Relaxed structures from a DFT study of an adlayer of CH2CHCH2 on Mo(321)

They can include metastable forms and reference structures, such as a clean host or a free molecule. Learned potentials proposed many of the starting structures, and made any amorphous part.

A slab (C24H40Mo66), relaxed in rev-vdW-DF2 with the first 30 atoms held:
130
Lattice="9.9571 0 0 -1.9914 11.1768 0 0 0 27.5" pbc="T T F"
Mo 0 0 6
Mo 7.966 1.863 6
Mo 5.974 3.726 6
Mo 3.983 5.588 6
Mo 1.991 7.451 6
Mo 0 9.314 6
Mo 2.987 0.532 6.841
Mo 0.996 2.395 6.841
Mo 8.961 4.258 6.841
Mo 6.97 6.121 6.841
Mo 4.978 7.983 6.841
Mo 2.987 9.846 6.841
Mo 5.974 1.065 7.683
Mo 3.983 2.927 7.683
Mo 1.991 4.79 7.683
Mo 0 6.653 7.683
Mo 7.966 8.516 7.683
Mo 5.974 10.379 7.683
Mo 8.961 1.597 8.525
Mo 6.97 3.46 8.525
Mo 4.978 5.322 8.525
Mo 2.987 7.185 8.525
Mo 0.996 9.048 8.525
Mo -0.996 10.911 8.525
Mo 3.983 0.266 9.366
Mo 1.991 2.129 9.366
Mo 0 3.992 9.366
Mo 7.966 5.854 9.366
Mo 5.974 7.717 9.366
Mo 3.983 9.58 9.366
Mo 6.976 0.808 10.22
Mo 4.995 2.674 10.234
Mo 3.026 4.515 10.222
Mo 1.016 6.396 10.211
Mo -0.984 8.251 10.197
Mo 6.967 10.126 10.217
Mo 0.018 1.325 11.015
Mo 8.001 3.188 11.04
Mo 4.011 6.88 11.042
Mo 2.007 8.761 11.048
Mo 0.051 10.624 11.039
Mo 6.015 5.036 11.104
Mo 3.017 1.857 11.892
Mo 1.074 3.762 11.874
Mo -0.982 5.596 11.888
Mo 6.985 7.431 11.867
Mo 4.948 9.308 11.862
Mo 3.033 11.162 11.954
Mo -0.008 7.935 12.716
Mo 7.957 9.748 12.668
Mo 7.981 0.453 12.841
Mo 6.038 2.305 12.784
Mo 1.975 6.071 12.77
Mo 4.021 4.194 12.907
Mo 0.993 1.116 13.336
Mo 8.964 2.978 13.407
Mo 5.02 6.695 13.517
Mo 2.985 8.516 13.492
Mo 7.047 4.821 13.568
Mo 0.857 10.358 13.552
Mo 6.057 9.04 14.238
Mo 1.853 3.432 14.366
Mo 0.048 5.355 14.395
Mo 7.986 7.198 14.389
Mo 3.716 10.777 14.415
Mo 3.807 1.489 14.451
H 6.278 2.228 14.79
C 7.311 2.732 14.895
C 8.317 1.637 15.035
C 5.013 4.966 15.026
H 0.328 0.229 15.074
C 7.857 0.187 15.087
C 4.077 3.789 15.141
C -0.762 10.737 15.084
H 6.029 4.734 15.443
H 2.594 7.921 15.407
H -1.127 9.776 15.436
C 4.544 6.225 15.615
H 6.658 10.765 15.59
H 4.602 2.995 15.728
H -0.615 8.078 15.748
C 2.323 0.186 15.801
H 9.074 1.833 15.808
H 7.234 3.377 15.784
H 3.272 4.132 15.826
C 2.703 8.976 15.817
H 7.053 0.136 15.864
H 3.485 6.213 15.897
H 0.801 7.157 15.887
C 2.227 1.633 16.032
H 1.17 1.971 15.959
C -0.289 7.04 16.048
H 1.672 9.309 15.993
C 6.893 8.342 16.261
H 5.783 8.415 16.321
C 0.98 4.362 16.421
H 5.177 6.597 16.423
C 5.064 0.9 16.538
H 7.092 7.26 16.466
H 0.837 10.77 16.567
H 1.206 5.402 16.682
H 3.478 11.051 16.654
H 1.838 3.831 16.859
H 8.783 4.422 16.885
H 2.652 1.989 16.98
H 4.11 0.813 17.059
C -0.241 3.892 17.118
C 3.364 8.816 17.128
H 4.286 8.234 17.155
H 7.005 1.651 17.272
C 5.923 1.811 17.327
C 7.474 9.204 17.314
C -0.566 6.829 17.497
H -1.416 9.081 17.525
H 8.361 6.598 17.791
H 5.728 10.274 17.936
C -0.313 2.881 18.002
C 6.806 10.118 18.039
C 5.493 2.798 18.137
H 0.571 2.317 18.311
H 4.43 3.02 18.272
H 1.399 7.102 18.275
C 2.925 9.3 18.306
H 1.993 9.862 18.396
H 8.698 2.6 18.468
C 0.35 6.87 18.474
H 6.194 3.409 18.709
H 7.322 10.729 18.781
H 3.492 9.139 19.224
H 0.075 6.666 19.51

A slab (C24H40Mo66), relaxed in rev-vdW-DF2 with the first 30 atoms held:
130
Lattice="9.9571 0 0 -1.9914 11.1768 0 0 0 27.5" pbc="T T F"
Mo 0 0 6
Mo 7.966 1.863 6
Mo 5.974 3.726 6
Mo 3.983 5.588 6
Mo 1.991 7.451 6
Mo 0 9.314 6
Mo 2.987 0.532 6.841
Mo 0.996 2.395 6.841
Mo 8.961 4.258 6.841
Mo 6.97 6.121 6.841
Mo 4.978 7.983 6.841
Mo 2.987 9.846 6.841
Mo 5.974 1.065 7.683
Mo 3.983 2.927 7.683
Mo 1.991 4.79 7.683
Mo 0 6.653 7.683
Mo 7.966 8.516 7.683
Mo 5.974 10.379 7.683
Mo 8.961 1.597 8.525
Mo 6.97 3.46 8.525
Mo 4.978 5.322 8.525
Mo 2.987 7.185 8.525
Mo 0.996 9.048 8.525
Mo -0.996 10.911 8.525
Mo 3.983 0.266 9.366
Mo 1.991 2.129 9.366
Mo 0 3.992 9.366
Mo 7.966 5.854 9.366
Mo 5.974 7.717 9.366
Mo 3.983 9.58 9.366
Mo 6.986 0.811 10.214
Mo 4.995 2.673 10.226
Mo 3.023 4.523 10.206
Mo 1.014 6.38 10.209
Mo -0.994 8.252 10.208
Mo 6.975 10.131 10.23
Mo 8.007 3.18 11.045
Mo 4.011 6.882 11.043
Mo 2.014 8.751 11.011
Mo 0.024 10.641 11.032
Mo 0.031 1.313 11.059
Mo 6.015 5.03 11.092
Mo 3.013 1.873 11.868
Mo 1.074 3.731 11.885
Mo 8.96 5.587 11.896
Mo 6.981 7.443 11.861
Mo 4.952 9.317 11.859
Mo 3.028 11.17 11.93
Mo 1.983 6.065 12.74
Mo -0.011 7.9 12.695
Mo 7.982 9.774 12.748
Mo 7.977 0.441 12.823
Mo 6.056 2.329 12.765
Mo 4.028 4.194 12.892
Mo 8.953 2.939 13.438
Mo 0.946 10.278 13.377
Mo 5 6.691 13.508
Mo 2.949 8.505 13.484
Mo 1.087 1.089 13.609
Mo 7.028 4.848 13.561
Mo 6.035 9.009 14.25
Mo 1.801 3.498 14.343
Mo -0.007 5.379 14.339
Mo 3.95 1.513 14.367
Mo 7.931 7.177 14.396
Mo 3.7 10.77 14.401
H 6.209 2.308 14.732
C 7.253 2.792 14.877
C -0.729 10.44 14.989
C 7.841 0.25 15.079
C 8.238 1.712 15.126
C 3.975 3.806 15.121
C 4.912 4.978 15.078
H -1.506 9.666 15.109
H 0.273 9.948 15.246
H 2.415 8.121 15.383
H 5.911 4.758 15.51
H 6.695 10.831 15.482
C 4.406 6.249 15.589
C 0.995 0.476 15.723
H 4.48 2.989 15.708
H 7.15 3.48 15.735
C 2.065 1.442 15.758
H 3.135 4.106 15.815
H 3.328 6.248 15.777
H 7.077 0.043 15.876
H 3.036 0.866 15.948
H 0.711 6.746 15.911
H -0.331 8.066 15.948
C 2.99 8.995 15.861
H 8.917 1.933 15.959
C -0.388 6.963 16.07
C 0.608 4.056 16.24
H -0.375 4.621 16.204
C 6.78 8.332 16.296
H 3.883 8.511 16.277
H 0.149 0.55 16.406
H 4.974 6.663 16.425
H 5.677 8.342 16.418
C 5.192 1.093 16.515
H 6.143 1.634 16.503
H 0.228 3.052 16.486
H 7.054 7.267 16.489
H 1.991 2.192 16.553
H 5.393 0.015 16.679
H 1.165 9.825 16.834
C 2.139 9.359 17.024
H 7.641 5.262 17.251
H 1.83 5.566 17.31
C 7.366 9.197 17.338
C 1.395 4.563 17.394
C -0.728 6.652 17.5
H -1.51 9.124 17.497
C 4.456 1.558 17.711
C 8.28 5.823 17.944
H 5.595 10.176 18.025
H 3.601 0.962 18.051
H 5.649 3.273 18.134
C 6.681 10.064 18.105
H -0.114 7.171 18.251
C 2.49 9.17 18.307
C 4.794 2.649 18.418
C 1.634 3.874 18.519
H 3.447 8.713 18.577
H 1.221 2.873 18.68
H 7.184 10.683 18.85
H 8.113 5.661 19.009
H 1.84 9.478 19.127
H 4.242 2.948 19.307
H 2.244 4.291 19.32

A slab (C24H40Mo66), relaxed in rev-vdW-DF2 with the first 30 atoms held:
130
Lattice="9.9571 0 0 -1.9914 11.1768 0 0 0 27.5" pbc="T T F"
Mo 0 0 6
Mo 7.966 1.863 6
Mo 5.974 3.726 6
Mo 3.983 5.588 6
Mo 1.991 7.451 6
Mo 0 9.314 6
Mo 2.987 0.532 6.841
Mo 0.996 2.395 6.841
Mo 8.961 4.258 6.841
Mo 6.97 6.121 6.841
Mo 4.978 7.983 6.841
Mo 2.987 9.846 6.841
Mo 5.974 1.065 7.683
Mo 3.983 2.927 7.683
Mo 1.991 4.79 7.683
Mo 0 6.653 7.683
Mo 7.966 8.516 7.683
Mo 5.974 10.379 7.683
Mo 8.961 1.597 8.525
Mo 6.97 3.46 8.525
Mo 4.978 5.322 8.525
Mo 2.987 7.185 8.525
Mo 0.996 9.048 8.525
Mo -0.996 10.911 8.525
Mo 3.983 0.266 9.366
Mo 1.991 2.129 9.366
Mo 0 3.992 9.366
Mo 7.966 5.854 9.366
Mo 5.974 7.717 9.366
Mo 3.983 9.58 9.366
Mo 6.987 0.805 10.185
Mo 4.995 2.679 10.239
Mo 3.019 4.514 10.231
Mo 1.012 6.393 10.217
Mo -0.981 8.246 10.201
Mo 6.971 10.129 10.213
Mo 0.033 1.323 11.035
Mo 8.003 3.189 11.036
Mo 4.005 6.896 11.05
Mo 0.052 10.615 11.046
Mo 6.01 5.06 11.088
Mo 2.021 8.759 11.071
Mo 2.996 1.844 11.912
Mo 1.078 3.748 11.891
Mo -0.986 5.598 11.892
Mo 6.971 7.435 11.864
Mo 4.966 9.315 11.855
Mo 3.038 11.157 11.905
Mo 6.015 2.332 12.677
Mo -0.025 7.931 12.715
Mo 7.959 9.758 12.667
Mo 7.96 0.501 12.809
Mo 1.981 6.073 12.773
Mo 4.039 4.214 12.905
Mo 0.994 1.084 13.392
Mo 8.965 2.999 13.417
Mo 4.997 6.713 13.533
Mo 7.019 4.802 13.552
Mo 2.979 8.567 13.566
Mo 0.913 10.328 13.576
Mo 6.061 9.09 14.244
Mo 3.83 1.522 14.355
Mo 1.851 3.438 14.402
Mo 0.042 5.361 14.354
Mo 7.942 7.197 14.38
Mo 3.818 10.952 14.352
C 7.953 0.255 15.037
C 5.019 4.94 15.032
C 4.094 3.753 15.14
H 0.442 0.093 15.21
C 8.552 1.629 15.161
H 6.619 2.554 15.224
C -0.631 10.64 15.167
C 7.688 2.824 15.261
H 2.252 7.488 15.269
H 6.047 4.693 15.426
H -0.93 9.641 15.481
H 6.654 10.702 15.534
C 4.543 6.198 15.621
H 4.639 2.96 15.723
C 2.153 8.546 15.666
H 1.071 8.699 15.75
C 2.498 0.092 15.804
H 7.093 0.28 15.758
H 3.269 4.073 15.838
H 9.378 1.635 15.883
H 3.489 6.162 15.906
C 2.41 1.53 16.073
H 1.36 1.844 16.112
H 7.912 3.474 16.115
H 0.45 6.561 16.12
C -0.651 6.807 16.157
C 0.698 4.01 16.347
H -0.562 7.901 16.302
C 6.772 8.39 16.291
H 5.656 8.493 16.333
H -0.163 4.713 16.405
H 5.164 6.591 16.429
H 0.171 3.058 16.49
H 6.942 7.317 16.52
H 1.116 10.662 16.47
C 5.347 0.647 16.588
H 3.68 10.779 16.787
H 4.323 0.665 16.947
H 2.939 1.894 16.959
H 3.842 8.354 17.038
C 2.789 8.65 16.979
H 7.912 5.403 17.21
H 7.215 1.464 17.443
C 6.126 1.582 17.424
C 8.669 6.184 17.375
C 7.366 9.225 17.354
C 1.572 4.221 17.534
H 1.898 6.339 17.583
H -1.527 9.076 17.566
C 2.071 5.362 18.032
H 5.64 10.307 17.991
H 1.812 3.3 18.078
C 2.19 9.037 18.124
C 6.714 10.133 18.1
C 5.61 2.568 18.183
H 4.534 2.755 18.248
H 1.135 9.327 18.156
C -1.006 6.518 18.64
H 6.253 3.221 18.776
H 2.687 5.353 18.933
H -0.255 7.275 18.88
H 7.23 10.715 18.865
H 2.741 9.087 19.064
H 8.448 6.036 19.48

A slab (C24H40Mo66), relaxed in rev-vdW-DF2 with the first 30 atoms held:
130
Lattice="9.9571 0 0 -1.9914 11.1768 0 0 0 27.5" pbc="T T F"
Mo 0 0 6
Mo 7.966 1.863 6
Mo 5.974 3.726 6
Mo 3.983 5.588 6
Mo 1.991 7.451 6
Mo 0 9.314 6
Mo 2.987 0.532 6.841
Mo 0.996 2.395 6.841
Mo 8.961 4.258 6.841
Mo 6.97 6.121 6.841
Mo 4.978 7.983 6.841
Mo 2.987 9.846 6.841
Mo 5.974 1.065 7.683
Mo 3.983 2.927 7.683
Mo 1.991 4.79 7.683
Mo 0 6.653 7.683
Mo 7.966 8.516 7.683
Mo 5.974 10.379 7.683
Mo 8.961 1.597 8.525
Mo 6.97 3.46 8.525
Mo 4.978 5.322 8.525
Mo 2.987 7.185 8.525
Mo 0.996 9.048 8.525
Mo -0.996 10.911 8.525
Mo 3.983 0.266 9.366
Mo 1.991 2.129 9.366
Mo 0 3.992 9.366
Mo 7.966 5.854 9.366
Mo 5.974 7.717 9.366
Mo 3.983 9.58 9.366
Mo 6.987 0.805 10.184
Mo 4.995 2.679 10.239
Mo 3.019 4.513 10.231
Mo 1.012 6.392 10.217
Mo -0.981 8.246 10.202
Mo 6.972 10.129 10.214
Mo 0.034 1.323 11.035
Mo 8.003 3.189 11.037
Mo 4.006 6.894 11.048
Mo 0.052 10.614 11.048
Mo 6.009 5.059 11.088
Mo 2.022 8.759 11.075
Mo 2.996 1.84 11.912
Mo 1.077 3.747 11.891
Mo -0.987 5.596 11.892
Mo 6.971 7.434 11.863
Mo 4.97 9.315 11.852
Mo 3.038 11.156 11.901
Mo 6.014 2.332 12.674
Mo -0.028 7.927 12.713
Mo 7.961 9.757 12.67
Mo 7.962 0.502 12.807
Mo 1.978 6.069 12.772
Mo 4.038 4.213 12.903
Mo 0.996 1.082 13.392
Mo 8.964 3.001 13.421
Mo 4.993 6.712 13.53
Mo 7.015 4.801 13.552
Mo 2.979 8.566 13.558
Mo 0.919 10.32 13.592
Mo 6.058 9.09 14.242
Mo 3.832 1.521 14.349
Mo 3.826 10.957 14.348
Mo 1.852 3.435 14.403
Mo 0.038 5.354 14.358
Mo 7.936 7.191 14.379
C 7.963 0.252 15.033
C 5.012 4.943 15.034
C 4.096 3.748 15.14
H 0.448 0.108 15.211
C 8.561 1.625 15.166
H 6.627 2.552 15.236
H 2.186 7.469 15.222
C -0.634 10.644 15.174
C 7.696 2.817 15.272
H 6.042 4.704 15.431
H -0.946 9.652 15.496
H 6.66 10.695 15.531
C 4.521 6.198 15.616
C 2.065 8.526 15.616
H 7.099 0.278 15.749
H 4.646 2.955 15.718
H 0.978 8.653 15.685
C 2.503 0.088 15.806
H 3.271 4.061 15.84
H 9.389 1.628 15.885
H 3.463 6.154 15.89
C 2.427 1.525 16.077
H 1.382 1.848 16.129
H 7.924 3.466 16.126
H 0.423 6.546 16.149
C -0.68 6.777 16.168
C 0.706 4 16.35
H -0.609 7.871 16.321
C 6.755 8.376 16.292
H 5.64 8.489 16.328
H -0.158 4.698 16.411
H 5.129 6.598 16.431
H 0.183 3.046 16.492
H 6.914 7.302 16.519
H 1.119 10.652 16.468
C 5.366 0.611 16.587
H 3.7 10.741 16.776
H 4.341 0.628 16.944
C 2.683 8.648 16.937
H 2.971 1.884 16.956
H 3.744 8.378 17.006
H 7.869 5.363 17.189
H 7.235 1.424 17.445
C 6.145 1.54 17.429
C 8.626 6.138 17.371
C 7.353 9.205 17.358
C 1.579 4.214 17.537
H 1.88 6.335 17.598
H -1.539 9.055 17.566
C 2.066 5.357 18.041
H 5.63 10.284 18.005
H 1.829 3.292 18.077
C 2.062 9.021 18.075
H 1 9.28 18.096
C 6.704 10.108 18.111
C 5.629 2.52 18.195
H 4.553 2.704 18.263
C -1.058 6.453 18.643
H 6.273 3.169 18.792
H 2.684 5.351 18.941
H -0.309 7.207 18.9
H 7.223 10.683 18.88
H 2.603 9.089 19.02
H 8.39 5.959 19.472

A slab (C27H45Mo66), relaxed in rev-vdW-DF2 with the first 30 atoms held:
138
Lattice="9.9571 0 0 -1.9914 11.1768 0 0 0 27.5" pbc="T T F"
Mo 0 0 6
Mo 7.966 1.863 6
Mo 5.974 3.726 6
Mo 3.983 5.588 6
Mo 1.991 7.451 6
Mo 0 9.314 6
Mo 2.987 0.532 6.841
Mo 0.996 2.395 6.841
Mo 8.961 4.258 6.841
Mo 6.97 6.121 6.841
Mo 4.978 7.983 6.841
Mo 2.987 9.846 6.841
Mo 5.974 1.065 7.683
Mo 3.983 2.927 7.683
Mo 1.991 4.79 7.683
Mo 0 6.653 7.683
Mo 7.966 8.516 7.683
Mo 5.974 10.379 7.683
Mo 8.961 1.597 8.525
Mo 6.97 3.46 8.525
Mo 4.978 5.322 8.525
Mo 2.987 7.185 8.525
Mo 0.996 9.048 8.525
Mo -0.996 10.911 8.525
Mo 3.983 0.266 9.366
Mo 1.991 2.129 9.366
Mo 0 3.992 9.366
Mo 7.966 5.854 9.366
Mo 5.974 7.717 9.366
Mo 3.983 9.58 9.366
Mo 6.976 0.805 10.189
Mo 4.982 2.687 10.226
Mo 2.998 4.537 10.238
Mo 1.01 6.391 10.241
Mo -0.978 8.24 10.193
Mo 6.99 10.118 10.231
Mo 0.026 1.335 11.024
Mo 7.985 3.166 11.02
Mo 3.994 6.878 11.042
Mo 2.027 8.76 11.045
Mo 0.053 10.61 11.039
Mo 5.99 5.03 11.069
Mo 5.032 0.024 11.904
Mo 3.028 1.866 11.864
Mo 1.072 3.749 11.894
Mo -0.977 5.554 11.902
Mo 6.996 7.434 11.88
Mo 5.009 9.318 11.871
Mo 7.982 9.757 12.699
Mo 8.001 0.399 12.841
Mo 6.068 2.292 12.779
Mo -0.036 7.905 12.764
Mo 3.983 4.155 12.949
Mo 2.005 6.053 12.911
Mo 1.049 1.139 13.316
Mo 2.981 8.59 13.404
Mo 8.958 2.932 13.466
Mo 6.938 4.787 13.47
Mo 5.023 6.699 13.505
Mo 1.004 10.362 13.538
Mo -0.307 5.223 14.38
Mo 7.877 7.211 14.396
Mo 5.867 8.926 14.354
Mo 3.983 10.861 14.44
Mo 3.898 1.472 14.463
Mo 1.839 3.364 14.56
H 6.277 2.224 14.766
H 0.044 7.896 14.757
C 7.23 2.873 14.863
C 2.103 7.383 14.931
C 1.08 8.464 14.855
C -0.71 10.704 14.925
H 0.434 0.268 15.002
C 5.019 4.961 14.988
C 8.111 0.579 15.111
C 4.093 3.791 15.163
C 1.683 5.998 15.161
C 8.341 2.027 15.322
H 6.045 4.671 15.282
H -1.123 9.749 15.253
H 6.946 11.172 15.53
H 7.05 3.606 15.648
H 2.954 7.625 15.574
C 2.421 0.067 15.667
H 4.669 2.996 15.694
C 4.807 6.242 15.674
H 7.311 0.27 15.839
H 2.389 5.496 15.816
H 0.758 6.062 15.799
H 0.933 8.948 15.834
H 1.292 1.82 15.882
H 3.314 4.036 15.93
C 2.352 1.495 16.012
H 4.684 8.31 16.128
H 3.866 6.344 16.217
H 6.885 9.559 16.169
H 8.818 2.341 16.261
H 7.653 6.536 16.261
C 7.351 8.559 16.333
C 4.313 9.337 16.325
H 5.861 0.19 16.412
C 5.008 0.911 16.45
C 8.459 5.763 16.38
H 5.624 6.472 16.365
H 3.219 9.214 16.381
H 0.877 10.598 16.427
C 1.007 3.819 16.801
H 0.165 4.505 16.754
H 6.572 7.968 16.847
H 4.264 0.299 16.971
H 2.709 1.768 17.01
H -0.733 6.304 16.957
H 0.591 2.856 17.122
H 6.722 4.618 17.122
H 6.41 2.462 17.172
C 7.778 4.837 17.328
C 5.486 1.934 17.413
C 8.373 8.799 17.397
H -1.697 10.924 17.629
C 4.781 9.775 17.672
C 2.001 4.286 17.778
H -1.126 7.902 17.824
H 5.836 10.034 17.81
C -1.265 9.974 17.96
H 2.757 3.556 18.095
H 1.39 6.319 18.084
C 2.105 5.521 18.312
C 8.268 4.343 18.479
C 4.891 2.217 18.584
H 2.921 9.628 18.697
C 3.986 9.877 18.747
H -0.675 4.555 18.823
H -0.554 10.026 18.787
H 4.004 1.676 18.924
H 2.907 5.774 19.008
H 7.65 3.712 19.119
H 5.286 2.983 19.253
H 4.369 10.219 19.709

A slab (C27H45Mo66), relaxed in rev-vdW-DF2 with the first 30 atoms held:
138
Lattice="9.9571 0 0 -1.9914 11.1768 0 0 0 27.5" pbc="T T F"
Mo 0 0 6
Mo 7.966 1.863 6
Mo 5.974 3.726 6
Mo 3.983 5.588 6
Mo 1.991 7.451 6
Mo 0 9.314 6
Mo 2.987 0.532 6.841
Mo 0.996 2.395 6.841
Mo 8.961 4.258 6.841
Mo 6.97 6.121 6.841
Mo 4.978 7.983 6.841
Mo 2.987 9.846 6.841
Mo 5.974 1.065 7.683
Mo 3.983 2.927 7.683
Mo 1.991 4.79 7.683
Mo 0 6.653 7.683
Mo 7.966 8.516 7.683
Mo 5.974 10.379 7.683
Mo 8.961 1.597 8.525
Mo 6.97 3.46 8.525
Mo 4.978 5.322 8.525
Mo 2.987 7.185 8.525
Mo 0.996 9.048 8.525
Mo -0.996 10.911 8.525
Mo 3.983 0.266 9.366
Mo 1.991 2.129 9.366
Mo 0 3.992 9.366
Mo 7.966 5.854 9.366
Mo 5.974 7.717 9.366
Mo 3.983 9.58 9.366
Mo 6.985 0.797 10.224
Mo 4.98 2.683 10.227
Mo 2.999 4.541 10.234
Mo 1.014 6.397 10.239
Mo -0.983 8.241 10.195
Mo 6.991 10.107 10.228
Mo 0.032 1.332 11.011
Mo 7.993 3.17 11.028
Mo 3.997 6.878 11.048
Mo 2.023 8.756 11.049
Mo 0.048 10.604 11.038
Mo 5.99 5.029 11.073
Mo 5.006 0.015 11.905
Mo 3.02 1.872 11.868
Mo 1.076 3.751 11.884
Mo -0.983 5.561 11.879
Mo 6.995 7.44 11.904
Mo 5.012 9.31 11.869
Mo 7.989 9.768 12.706
Mo 8.005 0.417 12.777
Mo 6.042 2.282 12.757
Mo -0.039 7.903 12.774
Mo 2.008 6.048 12.896
Mo 3.979 4.15 12.953
Mo 1.042 1.147 13.313
Mo 8.94 2.908 13.439
Mo 2.979 8.577 13.409
Mo 6.938 4.746 13.47
Mo 5.036 6.692 13.52
Mo 0.985 10.36 13.539
Mo -0.301 5.199 14.313
Mo 7.849 7.218 14.402
Mo 5.879 8.986 14.422
Mo 4.016 10.857 14.395
Mo 3.852 1.48 14.461
Mo 1.851 3.415 14.625
H 0.042 7.858 14.738
H 6.29 2.177 14.777
C 1.077 8.442 14.841
C 7.264 2.765 14.907
C 2.11 7.37 14.948
C -0.738 10.73 14.944
H 0.422 0.313 15.044
C 5.088 4.924 15.009
C 4.126 3.781 15.148
C 1.67 5.97 15.147
C 8.351 1.784 15.176
H 6.876 10.893 15.231
H 6.105 4.62 15.343
H -1.161 9.78 15.275
C 7.969 0.347 15.38
H 4.687 2.952 15.645
C 2.409 0.072 15.677
C 4.825 6.207 15.658
H 2.898 7.609 15.666
H 7.118 3.438 15.759
H 2.358 5.479 15.835
H 0.732 6.042 15.759
H 0.905 8.938 15.81
H 9.058 2.137 15.947
H 3.366 4.034 15.935
H 1.293 1.838 15.972
C 2.349 1.494 16.054
H 3.256 9.504 16.143
H 6.068 0.464 16.2
H 3.868 6.278 16.176
H 7.604 6.306 16.243
C 8.5 5.636 16.283
H 5.62 6.497 16.346
H 4.392 8.182 16.279
C 4.326 9.271 16.33
C 5.033 0.864 16.372
C 7.375 8.471 16.379
H 6.811 9.429 16.37
H 0.864 10.594 16.431
H 7.762 0.197 16.454
H 4.465 0.044 16.827
H -0.74 6.254 16.854
H 6.677 7.796 16.901
H 2.748 1.736 17.044
C 1.197 3.877 16.981
H 0.45 4.666 16.996
H 5.972 2.681 17.235
H 0.719 2.945 17.311
H 8.629 3.665 17.333
C 8.049 4.59 17.267
C -1.482 8.718 17.359
C 5.302 1.845 17.451
H -0.883 7.849 17.655
C 4.687 9.7 17.704
H -1.794 10.786 17.782
C 2.301 4.245 17.878
C -1.225 9.874 17.989
H 4.613 10.762 17.963
H 3.011 3.456 18.151
C 7.053 4.756 18.151
H 6.445 5.664 18.187
H 1.863 6.319 18.182
C 2.537 5.478 18.373
H 5.092 7.785 18.556
C 4.792 1.759 18.691
C 5.045 8.869 18.698
H -0.436 9.945 18.74
H 6.83 3.99 18.895
H 4.142 0.931 18.989
H 3.4 5.679 19.011
H 5.012 2.511 19.451
H 5.291 9.246 19.691

A slab (C27H45Mo66), relaxed in rev-vdW-DF2 with the first 30 atoms held:
138
Lattice="9.9571 0 0 -1.9914 11.1768 0 0 0 27.5" pbc="T T F"
Mo 0 0 6
Mo 7.966 1.863 6
Mo 5.974 3.726 6
Mo 3.983 5.588 6
Mo 1.991 7.451 6
Mo 0 9.314 6
Mo 2.987 0.532 6.841
Mo 0.996 2.395 6.841
Mo 8.961 4.258 6.841
Mo 6.97 6.121 6.841
Mo 4.978 7.983 6.841
Mo 2.987 9.846 6.841
Mo 5.974 1.065 7.683
Mo 3.983 2.927 7.683
Mo 1.991 4.79 7.683
Mo 0 6.653 7.683
Mo 7.966 8.516 7.683
Mo 5.974 10.379 7.683
Mo 8.961 1.597 8.525
Mo 6.97 3.46 8.525
Mo 4.978 5.322 8.525
Mo 2.987 7.185 8.525
Mo 0.996 9.048 8.525
Mo -0.996 10.911 8.525
Mo 3.983 0.266 9.366
Mo 1.991 2.129 9.366
Mo 0 3.992 9.366
Mo 7.966 5.854 9.366
Mo 5.974 7.717 9.366
Mo 3.983 9.58 9.366
Mo 6.962 0.81 10.199
Mo 4.986 2.678 10.221
Mo 3.016 4.513 10.202
Mo 1.005 6.407 10.228
Mo -0.985 8.256 10.227
Mo 6.98 10.123 10.222
Mo -0.003 1.339 10.998
Mo 7.977 3.174 11.029
Mo 4.034 6.879 11.041
Mo 0.037 10.615 11.029
Mo 6.003 5.048 11.088
Mo 2.007 8.773 11.058
Mo 1.05 3.742 11.849
Mo 3.029 1.842 11.86
Mo 8.955 5.594 11.896
Mo 7.055 7.481 11.893
Mo 5.02 9.32 11.876
Mo 3.008 11.158 11.932
Mo 2.031 5.995 12.704
Mo 7.962 0.436 12.806
Mo 6.022 2.328 12.774
Mo 8.013 9.817 12.788
Mo 3.986 4.149 12.93
Mo 0.022 7.927 12.906
Mo 1.044 1.161 13.277
Mo 2.986 8.501 13.37
Mo 8.899 2.938 13.485
Mo 7.008 4.919 13.523
Mo 4.97 6.694 13.518
Mo 0.996 10.343 13.74
Mo 0.071 5.255 14.24
Mo 5.884 8.919 14.312
Mo 3.973 1.505 14.429
Mo 3.937 10.866 14.417
Mo 1.804 3.32 14.466
Mo 7.851 7.211 14.548
H 6.101 2.35 14.684
C 7.067 3.019 14.779
C -1.019 10.935 14.868
C 1.319 8.404 15.047
H 8.079 10.24 14.982
C 7.989 0.749 15.06
C 4.739 5.04 15.143
C 0.226 7.388 15.114
H 2.31 7.849 15.101
C 3.94 3.79 15.167
H -0.152 10.384 15.334
C 8.118 2.196 15.362
H 8.82 0.184 15.475
H 6.787 3.829 15.468
C 4.055 6.262 15.504
C 0.916 1.069 15.566
H 2.971 6.134 15.585
H 7.181 0.339 15.747
H 5.678 4.961 15.689
H 0.714 6.523 15.661
H 4.511 3.034 15.761
H 3.069 4.015 15.848
H -0.558 7.767 15.825
C 1.291 9.557 15.907
H 2.93 0.832 15.987
C 2.158 1.653 16.001
H 5.037 8.338 15.993
H 0.032 1.335 16.133
C 4.417 9.256 16.186
H 6.853 9.586 16.195
H 8.514 2.52 16.336
H 3.463 8.731 16.286
H 2.23 9.88 16.33
C 0.795 4.192 16.391
H -0.111 4.839 16.355
H 8.107 4.759 16.416
H 4.465 6.744 16.397
C 7.338 8.6 16.401
H 5.681 0.11 16.478
C 5.12 1.077 16.506
C 7.818 5.804 16.577
H 0.48 9.616 16.642
H 5.879 1.858 16.664
H 0.374 3.225 16.705
H 6.555 7.993 16.862
H 2.213 2.102 16.997
H 8.695 6.299 17.021
C 1.663 4.717 17.478
C 8.285 8.874 17.516
C 6.763 5.782 17.611
C 4.779 9.744 17.552
C 4.313 0.925 17.742
H 5.648 10.404 17.668
H 3.738 0 17.842
H 2.435 4.02 17.838
H 0.873 6.679 17.819
H -1.903 10.981 17.791
H 6.605 3.672 17.89
H -1.18 7.993 17.948
H 6.389 6.73 18.015
C 1.615 5.918 18.077
C -1.437 10.05 18.121
C 6.25 4.67 18.166
H 3.207 8.78 18.611
C 4.216 1.808 18.748
H 4.75 2.755 18.742
C 4.083 9.434 18.656
H 5.488 4.731 18.946
H 2.325 6.18 18.862
H -0.764 10.116 18.978
H 3.591 1.593 19.617
H 4.358 9.833 19.634
